Relaxed structures from a DFT study of a free-standing (111) film of 2 cation layers cut from brookite (Pbca) TiO2; indexed on a 9.2 × 5.4 × 5.1 Å cell, bare

They can include metastable forms, forms that only their symmetry keeps from distorting, and reference structures, such as a clean host or a free molecule. Many lattices were held, and may come from another functional. Learned potentials proposed many of the starting structures, and made any amorphous part.

A film (32 O and 16 Ti atoms), relaxed in r2SCAN+rVV10:
48
Lattice="7.4735 0 0 -3.5117 9.8966 0 0 0 21.3" pbc="T T F"
O -0.074 2.3 7.017
O 3.809 9.372 7.381
O 4.842 3.563 7.654
Ti 0.869 0.965 7.837
O 4.923 6.783 8.296
O 2.658 1.598 8.392
Ti -1.026 3.081 8.364
O 2.229 4.39 8.539
Ti 3.57 3.172 8.908
Ti 3.943 8.297 8.853
O -0.46 4.708 9.087
O 2.288 7.147 9.229
O -2.109 9.5 9.207
O 0.263 1.836 9.423
Ti 1.281 5.514 9.544
O 5.284 2.217 9.663
Ti -1.787 6.09 9.717
O -0.104 7.05 9.745
O 2.656 9.506 9.942
Ti 1.133 8.384 10.232
O 4.4 4.695 10.265
Ti 2.09 0.994 10.354
O 4.697 7.491 10.679
Ti 6.373 1.281 10.829
O 2.822 2.66 10.752
O -0.034 9.777 10.845
O 1.531 4.905 11.263
O 0.742 0.631 11.655
Ti 3.468 4.274 11.789
O -0.529 2.979 11.908
O 1.487 7.926 11.91
O -1.203 5.824 11.953
O 5.351 0.916 12.324
Ti -2.447 7.192 12.408
Ti 0.082 4.822 12.723
O 3.569 5.981 12.725
O -1.163 8.45 12.893
O 4.331 3.331 13.002
Ti 0.347 9.592 12.983
Ti 0.955 0.149 13.44
Ti 6.047 2.547 13.424
Ti 2.196 7.342 13.489
O 3.924 8.328 13.564
O 2.67 0.848 13.728
O 1.144 5.89 13.772
O -0.22 1.258 14.184
O -0.741 4.056 14.153
O 1.283 8.731 14.283

A film (32 O and 16 Ti atoms), relaxed in r2SCAN+rVV10:
48
Lattice="7.4735 0 0 -3.5117 9.8966 0 0 0 21.4" pbc="T T F"
O 5.027 3.341 6.983
O 2.953 1.607 7.75
O 2.24 4.41 7.769
O 4.866 6.766 7.823
Ti -1.001 3.018 8.035
Ti 3.614 3.252 8.212
O -2.272 9.442 8.221
O -0.476 4.713 8.484
O 2.265 7.213 8.478
Ti 3.989 8.24 8.673
O 0.294 1.906 8.76
Ti 1.302 5.611 8.768
O -0.111 7.072 9.046
Ti 2.01 0.984 9.142
Ti -1.747 6.04 9.156
O 2.637 9.554 9.249
O 5.34 2.413 9.277
Ti 1.068 8.503 9.489
O 4.29 4.765 9.615
O 2.712 2.711 9.989
O -0.114 9.782 10.038
O 4.761 7.504 10.197
Ti 6.551 1.416 10.401
O 1.523 5.109 10.483
O 0.745 0.496 10.917
Ti 3.19 4.188 10.999
O 1.469 7.997 11.204
O -0.444 2.894 11.41
O -1.13 5.719 11.362
O 5.452 0.84 11.785
Ti -2.312 6.999 11.912
O 4.402 3.192 12.122
O 3.593 5.947 12.151
Ti 0.504 9.461 12.245
Ti 0.258 4.62 12.258
O -1.133 8.429 12.353
O 1.973 3.697 12.64
Ti -2.545 9.89 12.631
Ti 2.241 7.261 12.727
O 2.744 0.891 12.917
O 3.965 8.288 12.922
Ti 6.128 2.353 13.188
O 1.029 6.059 13.18
Ti 3.269 2.586 13.365
O 0.028 1.194 13.631
O 1.364 8.735 13.578
O -0.685 3.997 13.65
O 4.715 2.265 14.417
